Relaxed structures from a DFT study of CH3CH2CH3 adsorbed on Ir(111)

They can include metastable forms and reference structures, such as a clean host or a free molecule. Learned potentials proposed many of the starting structures, and made any amorphous part.

A slab (C3H8Ir96), relaxed in rev-vdW-DF2 with the first 64 atoms held:
107
Lattice="10.9144 0 0 -5.4572 9.4522 0 0 0 30" pbc="T T F"
Ir 1.364 0.788 6
Ir 4.093 0.788 6
Ir 6.822 0.788 6
Ir 9.55 0.788 6
Ir 0 3.151 6
Ir 2.729 3.151 6
Ir 5.457 3.151 6
Ir 8.186 3.151 6
Ir -1.364 5.514 6
Ir 1.364 5.514 6
Ir 4.093 5.514 6
Ir 6.822 5.514 6
Ir -2.729 7.877 6
Ir 0 7.877 6
Ir 2.729 7.877 6
Ir 5.457 7.877 6
Ir 0 0 8.228
Ir 2.729 0 8.228
Ir 5.457 0 8.228
Ir 8.186 0 8.228
Ir -1.364 2.363 8.228
Ir 1.364 2.363 8.228
Ir 4.093 2.363 8.228
Ir 6.822 2.363 8.228
Ir -2.729 4.726 8.228
Ir 0 4.726 8.228
Ir 2.729 4.726 8.228
Ir 5.457 4.726 8.228
Ir -4.093 7.089 8.228
Ir -1.364 7.089 8.228
Ir 1.364 7.089 8.228
Ir 4.093 7.089 8.228
Ir 0 1.575 10.456
Ir 2.729 1.575 10.456
Ir 5.457 1.575 10.456
Ir 8.186 1.575 10.456
Ir -1.364 3.938 10.456
Ir 1.364 3.938 10.456
Ir 4.093 3.938 10.456
Ir 6.822 3.938 10.456
Ir -2.729 6.301 10.456
Ir 0 6.301 10.456
Ir 2.729 6.301 10.456
Ir 5.457 6.301 10.456
Ir -4.093 8.665 10.456
Ir -1.364 8.665 10.456
Ir 1.364 8.665 10.456
Ir 4.093 8.665 10.456
Ir 1.364 0.788 12.684
Ir 4.093 0.788 12.684
Ir 6.822 0.788 12.684
Ir 9.55 0.788 12.684
Ir 0 3.151 12.684
Ir 2.729 3.151 12.684
Ir 5.457 3.151 12.684
Ir 8.186 3.151 12.684
Ir -1.364 5.514 12.684
Ir 1.364 5.514 12.684
Ir 4.093 5.514 12.684
Ir 6.822 5.514 12.684
Ir -2.729 7.877 12.684
Ir 0 7.877 12.684
Ir 2.729 7.877 12.684
Ir 5.457 7.877 12.684
Ir -1.36 2.361 14.902
Ir 1.368 2.363 14.908
Ir 4.096 2.361 14.903
Ir 6.825 2.36 14.903
Ir -2.725 4.724 14.901
Ir 0.005 4.723 14.908
Ir 2.731 4.723 14.908
Ir 5.462 4.724 14.9
Ir -4.089 7.087 14.901
Ir -1.361 7.087 14.901
Ir 1.369 7.086 14.902
Ir 4.098 7.087 14.9
Ir -5.453 9.449 14.9
Ir -2.724 9.449 14.9
Ir 0.004 9.45 14.903
Ir 2.732 9.45 14.903
Ir 0.007 1.562 17.082
Ir 2.746 1.561 17.083
Ir 5.47 1.568 17.086
Ir 8.198 1.568 17.085
Ir -1.359 3.93 17.084
Ir 1.376 3.932 17.104
Ir 4.114 3.931 17.083
Ir 6.834 3.932 17.084
Ir -2.716 6.295 17.084
Ir 0.01 6.301 17.084
Ir 2.744 6.302 17.082
Ir 5.47 6.294 17.084
Ir -4.08 8.657 17.084
Ir -1.352 8.657 17.084
Ir 1.377 8.657 17.085
Ir 4.106 8.657 17.085
H 1.386 3.927 19.18
H 2.416 1.825 20.12
H 3.721 4.079 20.122
H 0.647 1.842 20.33
C 1.572 3.818 20.302
H 2.825 5.603 20.334
C 1.583 2.337 20.633
C 2.862 4.545 20.635
H 0.698 4.324 20.745
H 1.715 2.185 21.717
H 3.059 4.505 21.719

A slab (C3H8Ir96), relaxed in rev-vdW-DF2 with the first 64 atoms held:
107
Lattice="10.9144 0 0 -5.4572 9.4522 0 0 0 30" pbc="T T F"
Ir 1.364 0.788 6
Ir 4.093 0.788 6
Ir 6.822 0.788 6
Ir 9.55 0.788 6
Ir 0 3.151 6
Ir 2.729 3.151 6
Ir 5.457 3.151 6
Ir 8.186 3.151 6
Ir -1.364 5.514 6
Ir 1.364 5.514 6
Ir 4.093 5.514 6
Ir 6.822 5.514 6
Ir -2.729 7.877 6
Ir 0 7.877 6
Ir 2.729 7.877 6
Ir 5.457 7.877 6
Ir 0 0 8.228
Ir 2.729 0 8.228
Ir 5.457 0 8.228
Ir 8.186 0 8.228
Ir -1.364 2.363 8.228
Ir 1.364 2.363 8.228
Ir 4.093 2.363 8.228
Ir 6.822 2.363 8.228
Ir -2.729 4.726 8.228
Ir 0 4.726 8.228
Ir 2.729 4.726 8.228
Ir 5.457 4.726 8.228
Ir -4.093 7.089 8.228
Ir -1.364 7.089 8.228
Ir 1.364 7.089 8.228
Ir 4.093 7.089 8.228
Ir 0 1.575 10.456
Ir 2.729 1.575 10.456
Ir 5.457 1.575 10.456
Ir 8.186 1.575 10.456
Ir -1.364 3.938 10.456
Ir 1.364 3.938 10.456
Ir 4.093 3.938 10.456
Ir 6.822 3.938 10.456
Ir -2.729 6.301 10.456
Ir 0 6.301 10.456
Ir 2.729 6.301 10.456
Ir 5.457 6.301 10.456
Ir -4.093 8.665 10.456
Ir -1.364 8.665 10.456
Ir 1.364 8.665 10.456
Ir 4.093 8.665 10.456
Ir 1.364 0.788 12.684
Ir 4.093 0.788 12.684
Ir 6.822 0.788 12.684
Ir 9.55 0.788 12.684
Ir 0 3.151 12.684
Ir 2.729 3.151 12.684
Ir 5.457 3.151 12.684
Ir 8.186 3.151 12.684
Ir -1.364 5.514 12.684
Ir 1.364 5.514 12.684
Ir 4.093 5.514 12.684
Ir 6.822 5.514 12.684
Ir -2.729 7.877 12.684
Ir 0 7.877 12.684
Ir 2.729 7.877 12.684
Ir 5.457 7.877 12.684
Ir -1.36 2.36 14.902
Ir 1.369 2.361 14.9
Ir 4.097 2.361 14.901
Ir 6.825 2.361 14.9
Ir -2.724 4.724 14.903
Ir 0.004 4.724 14.903
Ir 2.733 4.723 14.901
Ir 5.461 4.723 14.901
Ir -4.09 7.087 14.903
Ir -1.361 7.086 14.903
Ir 1.369 7.087 14.902
Ir 4.097 7.088 14.908
Ir -5.455 9.449 14.908
Ir 2.734 9.449 14.907
Ir -2.724 9.45 14.9
Ir 0.003 9.45 14.901
Ir 0.016 1.575 17.083
Ir 2.741 1.568 17.084
Ir 5.47 1.568 17.084
Ir 8.195 1.576 17.083
Ir -1.351 3.932 17.085
Ir 1.378 3.931 17.085
Ir 4.106 3.931 17.084
Ir 6.834 3.931 17.084
Ir -2.716 6.294 17.086
Ir 0.013 6.294 17.085
Ir 2.737 6.289 17.083
Ir 5.474 6.287 17.084
Ir -4.072 8.656 17.083
Ir -1.351 8.658 17.084
Ir 1.369 8.655 17.083
Ir 4.106 8.655 17.104
H 4.105 8.673 19.189
H -0.059 1.19 20.089
H 8.251 1.179 20.091
C 4.103 8.911 20.306
H -4.639 9.112 20.338
H 1.929 9.093 20.332
C -0.083 0.225 20.625
C 8.281 0.212 20.624
H 4.108 7.912 20.771
H -0.022 0.442 21.703
H 8.215 0.424 21.703

A slab (C3H8Ir96), relaxed in rev-vdW-DF2 with the first 64 atoms held:
107
Lattice="10.9144 0 0 -5.4572 9.4522 0 0 0 30" pbc="T T F"
Ir 1.364 0.788 6
Ir 4.093 0.788 6
Ir 6.822 0.788 6
Ir 9.55 0.788 6
Ir 0 3.151 6
Ir 2.729 3.151 6
Ir 5.457 3.151 6
Ir 8.186 3.151 6
Ir -1.364 5.514 6
Ir 1.364 5.514 6
Ir 4.093 5.514 6
Ir 6.822 5.514 6
Ir -2.729 7.877 6
Ir 0 7.877 6
Ir 2.729 7.877 6
Ir 5.457 7.877 6
Ir 0 0 8.228
Ir 2.729 0 8.228
Ir 5.457 0 8.228
Ir 8.186 0 8.228
Ir -1.364 2.363 8.228
Ir 1.364 2.363 8.228
Ir 4.093 2.363 8.228
Ir 6.822 2.363 8.228
Ir -2.729 4.726 8.228
Ir 0 4.726 8.228
Ir 2.729 4.726 8.228
Ir 5.457 4.726 8.228
Ir -4.093 7.089 8.228
Ir -1.364 7.089 8.228
Ir 1.364 7.089 8.228
Ir 4.093 7.089 8.228
Ir 0 1.575 10.456
Ir 2.729 1.575 10.456
Ir 5.457 1.575 10.456
Ir 8.186 1.575 10.456
Ir -1.364 3.938 10.456
Ir 1.364 3.938 10.456
Ir 4.093 3.938 10.456
Ir 6.822 3.938 10.456
Ir -2.729 6.301 10.456
Ir 0 6.301 10.456
Ir 2.729 6.301 10.456
Ir 5.457 6.301 10.456
Ir -4.093 8.665 10.456
Ir -1.364 8.665 10.456
Ir 1.364 8.665 10.456
Ir 4.093 8.665 10.456
Ir 1.364 0.788 12.684
Ir 4.093 0.788 12.684
Ir 6.822 0.788 12.684
Ir 9.55 0.788 12.684
Ir 0 3.151 12.684
Ir 2.729 3.151 12.684
Ir 5.457 3.151 12.684
Ir 8.186 3.151 12.684
Ir -1.364 5.514 12.684
Ir 1.364 5.514 12.684
Ir 4.093 5.514 12.684
Ir 6.822 5.514 12.684
Ir -2.729 7.877 12.684
Ir 0 7.877 12.684
Ir 2.729 7.877 12.684
Ir 5.457 7.877 12.684
Ir -1.36 2.363 14.908
Ir 1.367 2.361 14.903
Ir 4.097 2.36 14.903
Ir 6.826 2.361 14.902
Ir -2.723 4.723 14.907
Ir 0.003 4.723 14.908
Ir 2.733 4.724 14.901
Ir 5.46 4.724 14.9
Ir -4.09 7.087 14.901
Ir -1.36 7.086 14.902
Ir 1.369 7.086 14.9
Ir 4.097 7.087 14.901
Ir -5.453 9.449 14.9
Ir 0.004 9.45 14.903
Ir 2.733 9.449 14.9
Ir -2.724 9.45 14.903
Ir 0.018 1.561 17.083
Ir 2.742 1.568 17.086
Ir 5.47 1.567 17.085
Ir 8.194 1.561 17.082
Ir -1.35 3.932 17.103
Ir 1.385 3.931 17.084
Ir 4.106 3.931 17.084
Ir 6.826 3.93 17.083
Ir -2.718 6.303 17.083
Ir 0.015 6.301 17.083
Ir 2.742 6.294 17.084
Ir 5.47 6.295 17.084
Ir -4.08 8.657 17.084
Ir -1.351 8.657 17.085
Ir 1.378 8.657 17.085
Ir 4.106 8.657 17.084
H -1.363 3.925 19.181
H 8.481 1.822 20.072
H 7.198 4.09 20.079
H -0.671 1.819 20.327
C -1.574 3.805 20.297
H -2.809 5.603 20.325
C 9.306 2.32 20.611
C 8.052 4.542 20.614
H -0.704 4.295 20.765
H 9.144 2.157 21.689
H 7.832 4.491 21.693

A slab (C3H8Ir96), relaxed in rev-vdW-DF2 with the first 64 atoms held:
107
Lattice="10.9144 0 0 -5.4572 9.4522 0 0 0 30" pbc="T T F"
Ir 1.364 0.788 6
Ir 4.093 0.788 6
Ir 6.822 0.788 6
Ir 9.55 0.788 6
Ir 0 3.151 6
Ir 2.729 3.151 6
Ir 5.457 3.151 6
Ir 8.186 3.151 6
Ir -1.364 5.514 6
Ir 1.364 5.514 6
Ir 4.093 5.514 6
Ir 6.822 5.514 6
Ir -2.729 7.877 6
Ir 0 7.877 6
Ir 2.729 7.877 6
Ir 5.457 7.877 6
Ir 0 0 8.228
Ir 2.729 0 8.228
Ir 5.457 0 8.228
Ir 8.186 0 8.228
Ir -1.364 2.363 8.228
Ir 1.364 2.363 8.228
Ir 4.093 2.363 8.228
Ir 6.822 2.363 8.228
Ir -2.729 4.726 8.228
Ir 0 4.726 8.228
Ir 2.729 4.726 8.228
Ir 5.457 4.726 8.228
Ir -4.093 7.089 8.228
Ir -1.364 7.089 8.228
Ir 1.364 7.089 8.228
Ir 4.093 7.089 8.228
Ir 0 1.575 10.456
Ir 2.729 1.575 10.456
Ir 5.457 1.575 10.456
Ir 8.186 1.575 10.456
Ir -1.364 3.938 10.456
Ir 1.364 3.938 10.456
Ir 4.093 3.938 10.456
Ir 6.822 3.938 10.456
Ir -2.729 6.301 10.456
Ir 0 6.301 10.456
Ir 2.729 6.301 10.456
Ir 5.457 6.301 10.456
Ir -4.093 8.665 10.456
Ir -1.364 8.665 10.456
Ir 1.364 8.665 10.456
Ir 4.093 8.665 10.456
Ir 1.364 0.788 12.684
Ir 4.093 0.788 12.684
Ir 6.822 0.788 12.684
Ir 9.55 0.788 12.684
Ir 0 3.151 12.684
Ir 2.729 3.151 12.684
Ir 5.457 3.151 12.684
Ir 8.186 3.151 12.684
Ir -1.364 5.514 12.684
Ir 1.364 5.514 12.684
Ir 4.093 5.514 12.684
Ir 6.822 5.514 12.684
Ir -2.729 7.877 12.684
Ir 0 7.877 12.684
Ir 2.729 7.877 12.684
Ir 5.457 7.877 12.684
Ir -1.359 2.361 14.9
Ir 1.368 2.361 14.901
Ir 4.096 2.361 14.9
Ir 6.826 2.36 14.902
Ir -2.725 4.724 14.903
Ir 0.005 4.723 14.901
Ir 2.733 4.723 14.901
Ir 5.462 4.724 14.903
Ir -4.089 7.086 14.903
Ir -1.36 7.087 14.902
Ir 1.368 7.088 14.908
Ir 4.096 7.087 14.903
Ir 0.005 9.449 14.907
Ir 2.731 9.449 14.908
Ir -5.453 9.45 14.9
Ir -2.726 9.45 14.901
Ir 0.013 1.568 17.084
Ir 2.741 1.568 17.084
Ir 5.467 1.576 17.083
Ir 8.202 1.575 17.082
Ir -1.351 3.931 17.085
Ir 1.377 3.931 17.084
Ir 4.105 3.931 17.084
Ir 6.834 3.932 17.085
Ir -2.716 6.294 17.085
Ir 0.008 6.289 17.083
Ir 2.746 6.287 17.084
Ir 5.47 6.294 17.086
Ir -4.08 8.658 17.084
Ir -1.36 8.655 17.083
Ir 1.377 8.655 17.103
Ir 4.114 8.656 17.083
H 1.375 8.672 19.186
H 5.53 1.193 20.068
H 8.135 1.193 20.067
C 1.375 8.922 20.299
H -0.799 9.114 20.324
H 3.548 9.113 20.328
C 5.556 0.232 20.61
C 8.107 0.232 20.611
H 1.375 7.926 20.774
H 5.491 0.455 21.687
H 8.169 0.458 21.688

A slab (C3H8Ir96), relaxed in rev-vdW-DF2 with the first 64 atoms held:
107
Lattice="10.9144 0 0 -5.4572 9.4522 0 0 0 30" pbc="T T F"
Ir 1.364 0.788 6
Ir 4.093 0.788 6
Ir 6.822 0.788 6
Ir 9.55 0.788 6
Ir 0 3.151 6
Ir 2.729 3.151 6
Ir 5.457 3.151 6
Ir 8.186 3.151 6
Ir -1.364 5.514 6
Ir 1.364 5.514 6
Ir 4.093 5.514 6
Ir 6.822 5.514 6
Ir -2.729 7.877 6
Ir 0 7.877 6
Ir 2.729 7.877 6
Ir 5.457 7.877 6
Ir 0 0 8.228
Ir 2.729 0 8.228
Ir 5.457 0 8.228
Ir 8.186 0 8.228
Ir -1.364 2.363 8.228
Ir 1.364 2.363 8.228
Ir 4.093 2.363 8.228
Ir 6.822 2.363 8.228
Ir -2.729 4.726 8.228
Ir 0 4.726 8.228
Ir 2.729 4.726 8.228
Ir 5.457 4.726 8.228
Ir -4.093 7.089 8.228
Ir -1.364 7.089 8.228
Ir 1.364 7.089 8.228
Ir 4.093 7.089 8.228
Ir 0 1.575 10.456
Ir 2.729 1.575 10.456
Ir 5.457 1.575 10.456
Ir 8.186 1.575 10.456
Ir -1.364 3.938 10.456
Ir 1.364 3.938 10.456
Ir 4.093 3.938 10.456
Ir 6.822 3.938 10.456
Ir -2.729 6.301 10.456
Ir 0 6.301 10.456
Ir 2.729 6.301 10.456
Ir 5.457 6.301 10.456
Ir -4.093 8.665 10.456
Ir -1.364 8.665 10.456
Ir 1.364 8.665 10.456
Ir 4.093 8.665 10.456
Ir 1.364 0.788 12.684
Ir 4.093 0.788 12.684
Ir 6.822 0.788 12.684
Ir 9.55 0.788 12.684
Ir 0 3.151 12.684
Ir 2.729 3.151 12.684
Ir 5.457 3.151 12.684
Ir 8.186 3.151 12.684
Ir -1.364 5.514 12.684
Ir 1.364 5.514 12.684
Ir 4.093 5.514 12.684
Ir 6.822 5.514 12.684
Ir -2.729 7.877 12.684
Ir 0 7.877 12.684
Ir 2.729 7.877 12.684
Ir 5.457 7.877 12.684
Ir 2.733 -0.001 14.908
Ir -1.361 2.361 14.901
Ir 1.37 2.36 14.908
Ir 4.096 2.36 14.908
Ir 6.826 2.361 14.901
Ir -2.725 4.724 14.902
Ir 0.003 4.724 14.901
Ir 2.733 4.723 14.902
Ir 5.462 4.723 14.9
Ir -4.088 7.086 14.9
Ir -1.36 7.087 14.901
Ir 1.369 7.088 14.903
Ir 4.097 7.087 14.902
Ir 2.732 9.449 14.902
Ir -5.453 9.45 14.902
Ir 0.003 9.45 14.903
Ir 0.004 1.567 17.084
Ir 2.742 1.567 17.104
Ir 5.478 1.568 17.084
Ir 8.199 1.568 17.084
Ir -1.352 3.931 17.085
Ir 1.373 3.939 17.084
Ir 4.109 3.938 17.082
Ir 6.834 3.931 17.084
Ir -2.716 6.294 17.084
Ir 0.013 6.294 17.084
Ir 2.742 6.295 17.084
Ir 5.47 6.294 17.085
Ir -4.084 8.651 17.082
Ir -1.348 8.651 17.084
Ir 1.377 8.657 17.086
Ir 4.105 8.656 17.084
H 2.724 1.577 19.188
H 0.366 1.417 20.075
H 1.649 3.682 20.072
C 2.508 1.7 20.302
H 3.411 3.685 20.328
H -4.187 9.356 20.327
C 1.217 0.965 20.614
C 2.473 3.185 20.613
H 3.375 1.209 20.776
H 0.993 1.017 21.692
H 2.31 3.35 21.691
